Relaxed structures: Amm2 BaTiO3(100) on P63/mmc WSe2(0001)

3 cells of BaTiO3(100) on 5 of WSe2(0001), with [010] along [1-100]; the film is strained by +0.8% and −3.2% in the plane and +1.1% along its normal. The learned potential PET-MAD placed the film on the substrate, for up to three pairs of terminations. DFT then relaxed up to 6 Å on each side of the interface, with the rest of the substrate held and the rest of the film rigid, and the same atoms of each slab alone.

The interface (15 Ba, 45 O, 40 Se, 15 Ti and 20 W atoms), relaxed in r2SCAN+rVV10:
135
Lattice="0 5.7146 0 -8.2483 -2.8573 0 0 0 57.6" pbc="T T F"
Se -6.592 -1.912 6.619
Se -8.242 0.946 6.619
Se -4.942 0.946 6.619
Se -1.643 0.946 6.619
Se -3.293 3.803 6.619
W -8.245 -0.959 8.282
W -4.945 -0.959 8.282
W -6.595 1.898 8.282
W -3.296 1.898 8.282
W -1.646 4.755 8.282
Se -6.595 -1.912 9.943
Se -8.245 0.945 9.943
Se -4.945 0.945 9.943
Se -1.646 0.945 9.943
Se -3.296 3.802 9.943
Se -4.949 -0.952 13.259
Se -6.599 1.905 13.259
Se -3.299 1.905 13.259
Se 0 1.905 13.259
Se -1.65 4.762 13.259
W -6.599 -1.905 14.925
W -4.949 0.952 14.925
W -1.65 0.952 14.925
W -3.299 3.81 14.925
W 0 3.81 14.925
Se -4.949 -0.952 16.591
Se -6.599 1.905 16.591
Se -3.299 1.905 16.591
Se 0 1.905 16.591
Se -1.65 4.762 16.591
Se -6.599 -1.905 19.8
Se -4.949 0.952 19.8
Se -1.65 0.952 19.8
Se -3.299 3.81 19.8
Se 0 3.81 19.8
W -4.949 -0.952 21.466
W -6.599 1.905 21.466
W -3.299 1.905 21.466
W 0 1.905 21.466
W -1.65 4.762 21.466
Se -6.599 -1.905 23.133
Se -4.949 0.952 23.133
Se -1.65 0.952 23.133
Se -3.299 3.81 23.133
Se 0 3.81 23.133
Se -4.97 -0.927 26.398
Se -6.621 1.93 26.396
Se -3.321 1.931 26.401
Se -0.022 1.93 26.396
Se -1.673 4.788 26.398
W -6.62 -1.878 28.064
W -4.974 0.978 28.066
W -1.669 0.978 28.067
W -3.322 3.838 28.067
W -0.024 3.836 28.064
Se -4.975 -0.928 29.735
Se -6.627 1.938 29.73
Se -3.322 1.924 29.729
Se -0.016 1.937 29.731
Se -1.67 4.785 29.735
Ba -6.14 0.52 33.014
O -3.396 0.548 33
Ba -0.64 0.522 33.013
O -6.146 3.417 33.001
Ba -3.39 3.393 33.008
O -0.646 3.415 33.001
O -7.523 -0.868 34.923
O -4.767 -0.872 34.924
Ti -3.385 0.509 34.894
O -7.516 1.985 34.921
O -4.772 1.99 34.919
O -2.018 1.986 34.919
Ti -6.134 3.364 34.894
Ti -0.636 3.364 34.894
O -2.023 4.847 34.924
Ba -6.128 0.533 36.959
Ba -0.629 0.533 36.959
O -3.406 0.554 36.97
O -6.155 3.409 36.97
Ba -3.378 3.39 36.959
O -0.656 3.409 36.97
O -7.579 -0.859 38.949
O -4.819 -0.883 38.949
Ti -3.305 0.518 38.947
O -7.569 1.974 38.949
O -4.829 1.998 38.949
O -2.07 1.974 38.949
Ti -6.055 3.376 38.947
Ti -0.556 3.376 38.947
O -2.08 4.855 38.949
Ba -6.115 0.533 40.956
Ba -0.616 0.533 40.956
O -3.414 0.551 40.957
O -6.163 3.408 40.957
Ba -3.366 3.391 40.956
O -0.665 3.408 40.957
O -7.579 -0.859 42.964
O -4.819 -0.883 42.964
Ti -3.305 0.518 42.962
O -7.569 1.974 42.964
O -4.829 1.998 42.964
O -2.07 1.974 42.964
Ti -6.055 3.376 42.962
Ti -0.556 3.376 42.962
O -2.08 4.855 42.964
Ba -6.115 0.533 44.971
Ba -0.616 0.533 44.971
O -3.414 0.551 44.972
O -6.163 3.408 44.972
Ba -3.366 3.391 44.971
O -0.665 3.408 44.972
Ti -3.305 0.536 46.947
Ti -6.054 3.393 46.947
Ti -0.555 3.393 46.947
O -7.569 -0.858 46.965
O -4.817 -0.902 46.966
O -7.567 1.955 46.966
O -4.82 2 46.965
O -2.068 1.955 46.966
O -2.07 4.857 46.965
Ba -6.117 0.542 49.039
O -3.419 0.546 48.968
Ba -0.619 0.542 49.039
O -6.169 3.403 48.968
Ba -3.368 3.399 49.039
O -0.67 3.403 48.968
Ti -3.293 0.544 50.858
Ti -6.043 3.401 50.858
Ti -0.544 3.402 50.858
O -7.618 -0.85 50.981
O -4.871 -0.92 50.983
O -7.621 1.938 50.983
O -2.122 1.938 50.983
O -4.869 2.007 50.981
O -2.119 4.864 50.981

The strained slab of Amm2 BaTiO3(100) alone (15 Ba, 45 O and 15 Ti atoms), relaxed in r2SCAN+rVV10:
75
Lattice="0 5.7146 0 -8.2483 -2.8573 0 0 0 32" pbc="T T F"
Ba -6.136 0.538 7.037
Ba -0.638 0.537 7.037
O -3.399 0.556 7.002
O -6.148 3.414 7.001
Ba -3.387 3.395 7.037
O -0.65 3.414 7.001
O -7.527 -0.867 8.926
O -4.773 -0.875 8.925
Ti -3.377 0.524 8.91
O -7.522 1.983 8.925
O -4.778 1.99 8.926
O -2.024 1.984 8.925
Ti -6.126 3.382 8.91
Ti -0.627 3.381 8.91
O -2.028 4.848 8.926
Ba -6.126 0.54 10.977
Ba -0.627 0.54 10.976
O -3.406 0.555 10.963
O -6.156 3.412 10.964
Ba -3.376 3.397 10.976
O -0.657 3.413 10.964
O -7.579 -0.855 12.959
O -4.819 -0.878 12.959
Ti -3.305 0.523 12.957
O -7.569 1.979 12.959
O -4.829 2.003 12.959
O -2.07 1.979 12.959
Ti -6.055 3.38 12.957
Ti -0.556 3.38 12.957
O -2.08 4.86 12.959
Ba -6.115 0.538 14.966
Ba -0.616 0.538 14.966
O -3.414 0.556 14.967
O -6.163 3.413 14.967
Ba -3.366 3.395 14.966
O -0.665 3.413 14.967
O -7.579 -0.855 16.974
O -4.819 -0.878 16.974
Ti -3.305 0.523 16.972
O -7.569 1.979 16.974
O -4.829 2.003 16.974
O -2.07 1.979 16.974
Ti -6.055 3.38 16.972
Ti -0.556 3.38 16.972
O -2.08 4.86 16.974
Ba -6.115 0.538 18.981
Ba -0.616 0.538 18.981
O -3.414 0.556 18.982
O -6.163 3.413 18.982
Ba -3.366 3.395 18.981
O -0.665 3.413 18.982
O -7.569 -0.853 20.975
O -4.817 -0.898 20.976
Ti -3.305 0.54 20.958
O -7.567 1.96 20.976
O -4.82 2.004 20.975
O -2.068 1.96 20.976
Ti -6.054 3.398 20.958
Ti -0.555 3.398 20.958
O -2.07 4.862 20.975
Ba -6.117 0.547 23.049
Ba -0.619 0.546 23.049
O -3.419 0.551 22.978
O -6.169 3.408 22.978
Ba -3.368 3.404 23.049
O -0.67 3.408 22.978
Ti -3.293 0.549 24.868
Ti -6.043 3.406 24.868
Ti -0.544 3.406 24.868
O -4.871 -0.915 24.993
O -7.618 -0.846 24.991
O -7.621 1.942 24.993
O -2.122 1.942 24.993
O -4.869 2.012 24.991
O -2.119 4.869 24.991

The interface (15 Ba, 45 O, 40 Se, 15 Ti and 20 W atoms), relaxed in r2SCAN+rVV10:
135
Lattice="0 5.7146 0 -8.2483 -2.8573 0 0 0 57.6" pbc="T T F"
Se -6.592 -1.912 6.857
Se -8.242 0.946 6.857
Se -4.942 0.946 6.857
Se -1.643 0.946 6.857
Se -3.293 3.803 6.857
W -8.245 -0.959 8.52
W -4.945 -0.959 8.52
W -6.595 1.898 8.52
W -3.296 1.898 8.52
W -1.646 4.755 8.52
Se -6.595 -1.912 10.181
Se -8.245 0.945 10.181
Se -4.945 0.945 10.181
Se -1.646 0.945 10.181
Se -3.296 3.802 10.181
Se -4.949 -0.952 13.497
Se -6.599 1.905 13.497
Se -3.299 1.905 13.497
Se 0 1.905 13.497
Se -1.65 4.762 13.497
W -6.599 -1.905 15.163
W -4.949 0.952 15.163
W -1.65 0.952 15.163
W -3.299 3.81 15.163
W 0 3.81 15.163
Se -4.949 -0.952 16.829
Se -6.599 1.905 16.829
Se -3.299 1.905 16.829
Se 0 1.905 16.829
Se -1.65 4.762 16.829
Se -6.599 -1.905 20.038
Se -4.949 0.952 20.038
Se -1.65 0.952 20.038
Se -3.299 3.81 20.038
Se 0 3.81 20.038
W -4.949 -0.952 21.705
W -6.599 1.905 21.705
W -3.299 1.905 21.705
W 0 1.905 21.705
W -1.65 4.762 21.705
Se -6.599 -1.905 23.371
Se -4.949 0.952 23.371
Se -1.65 0.952 23.371
Se -3.299 3.81 23.371
Se 0 3.81 23.371
Se -6.608 0.004 26.617
Se -3.297 0.002 26.598
Se -0.002 0.015 26.63
Se -4.958 2.862 26.594
Se -1.645 2.863 26.622
W -4.944 -0.952 28.262
W -6.589 1.912 28.276
W -3.317 1.908 28.26
W 0.001 1.915 28.299
W -1.66 4.772 28.279
Se -6.574 0.011 29.94
Se -3.303 0.012 29.931
Se -8.244 2.854 29.944
Se -4.951 2.866 29.941
Se -1.686 2.864 29.931
O -6.717 -1.473 32.785
O -3.969 1.394 32.773
O -6.717 1.461 32.786
O -1.217 1.452 32.804
O -3.971 4.311 32.77
O -1.216 4.252 32.806
Ti -5.149 -0.004 32.891
Ti -7.898 2.852 32.872
Ti -2.389 2.853 32.883
Ba -7.974 -0.006 34.715
Ba -2.475 -0.005 34.715
Ba -5.226 2.852 34.709
O -5.273 -0.007 34.769
O -8.024 2.85 34.79
O -2.532 2.851 34.781
O -6.666 -1.456 36.785
Ti -5.161 -0.004 36.808
O -6.665 1.438 36.784
O -3.921 1.398 36.786
O -1.169 1.442 36.785
Ti -7.908 2.854 36.788
Ti -2.41 2.854 36.797
O -3.92 4.3 36.785
O -1.17 4.255 36.786
Ba -7.97 0.002 38.78
O -5.269 -0.015 38.781
Ba -2.471 0.003 38.78
O -8.018 2.842 38.781
O -2.519 2.842 38.781
Ba -5.22 2.86 38.78
O -6.684 -1.462 40.788
Ti -5.16 0.018 40.786
O -6.674 1.419 40.788
O -3.935 1.395 40.788
O -1.175 1.419 40.788
Ti -7.909 2.875 40.786
Ti -2.411 2.875 40.786
O -3.924 4.276 40.788
O -1.185 4.253 40.788
Ba -7.97 0.002 42.795
O -5.269 -0.015 42.796
Ba -2.471 0.003 42.795
O -8.018 2.842 42.796
O -2.519 2.842 42.796
Ba -5.22 2.86 42.795
O -6.684 -1.462 44.802
Ti -5.16 0.018 44.8
O -6.674 1.419 44.802
O -3.935 1.395 44.802
O -1.175 1.419 44.802
Ti -7.909 2.875 44.8
Ti -2.411 2.875 44.8
O -3.924 4.276 44.802
O -1.185 4.253 44.802
Ba -7.979 -0.002 46.783
O -5.263 -0.014 46.789
Ba -2.481 -0.002 46.783
O -8.012 2.844 46.789
O -2.514 2.844 46.789
Ba -5.23 2.856 46.783
O -6.635 -1.445 48.835
Ti -5.228 -0.007 48.848
O -6.635 1.422 48.836
O -3.885 1.412 48.835
O -1.136 1.422 48.836
Ti -7.978 2.85 48.848
Ti -2.479 2.85 48.848
O -3.885 4.279 48.836
O -1.136 4.269 48.835
Ba -7.992 -0.007 50.72
Ba -2.493 -0.007 50.72
Ba -5.243 2.85 50.72
O -5.256 -0.012 50.755
O -8.006 2.845 50.755
O -2.507 2.845 50.755

The strained slab of Amm2 BaTiO3(100) alone (15 Ba, 45 O and 15 Ti atoms), relaxed in r2SCAN+rVV10:
75
Lattice="0 5.7146 0 -8.2483 -2.8573 0 0 0 32" pbc="T T F"
O -6.606 -1.331 7.011
O -3.89 -1.328 7.015
O -6.638 1.529 7.015
O -3.856 1.528 7.012
O -1.14 1.529 7.016
O -1.107 4.385 7.011
Ti -5.248 -0.128 7.131
Ti -7.996 2.729 7.131
Ti -2.498 2.73 7.131
Ba -7.988 -0.027 8.944
Ba -2.489 -0.026 8.944
Ba -5.238 2.831 8.944
O -5.259 0.004 9.018
O -8.008 2.862 9.018
O -2.509 2.862 9.019
O -6.668 -1.456 11.028
Ti -5.16 -0.014 11.041
O -6.667 1.442 11.026
O -3.918 1.401 11.028
O -1.168 1.442 11.026
Ti -7.91 2.843 11.041
Ti -2.411 2.844 11.041
O -3.918 4.299 11.026
O -1.169 4.259 11.028
Ba -7.968 0.001 13.021
O -5.267 -0.017 13.022
Ba -2.469 0.001 13.021
O -8.017 2.841 13.022
O -2.518 2.841 13.022
Ba -5.219 2.858 13.021
O -6.683 -1.464 15.028
Ti -5.159 0.016 15.026
O -6.672 1.417 15.028
O -3.933 1.394 15.028
O -1.174 1.417 15.028
Ti -7.908 2.873 15.026
Ti -2.409 2.873 15.026
O -3.923 4.275 15.028
O -1.184 4.251 15.028
Ba -7.968 0.001 17.035
O -5.267 -0.017 17.037
Ba -2.469 0.001 17.035
O -8.017 2.841 17.037
O -2.518 2.841 17.037
Ba -5.219 2.858 17.035
O -6.683 -1.464 19.043
Ti -5.159 0.016 19.041
O -6.672 1.417 19.043
O -3.933 1.394 19.043
O -1.174 1.417 19.043
Ti -7.908 2.873 19.041
Ti -2.409 2.873 19.041
O -3.923 4.275 19.043
O -1.184 4.251 19.043
Ba -7.978 -0.003 21.024
O -5.261 -0.015 21.03
Ba -2.479 -0.003 21.024
O -8.011 2.842 21.03
O -2.512 2.842 21.03
Ba -5.228 2.854 21.024
O -6.633 -1.447 23.076
Ti -5.227 -0.008 23.089
O -6.633 1.42 23.077
O -3.884 1.411 23.076
O -1.134 1.42 23.077
Ti -7.976 2.849 23.089
Ti -2.477 2.849 23.089
O -3.884 4.278 23.077
O -1.134 4.268 23.076
Ba -7.991 -0.008 24.96
O -5.255 -0.014 24.995
Ba -2.492 -0.008 24.96
O -8.004 2.844 24.995
Ba -5.241 2.849 24.96
O -2.505 2.844 24.995
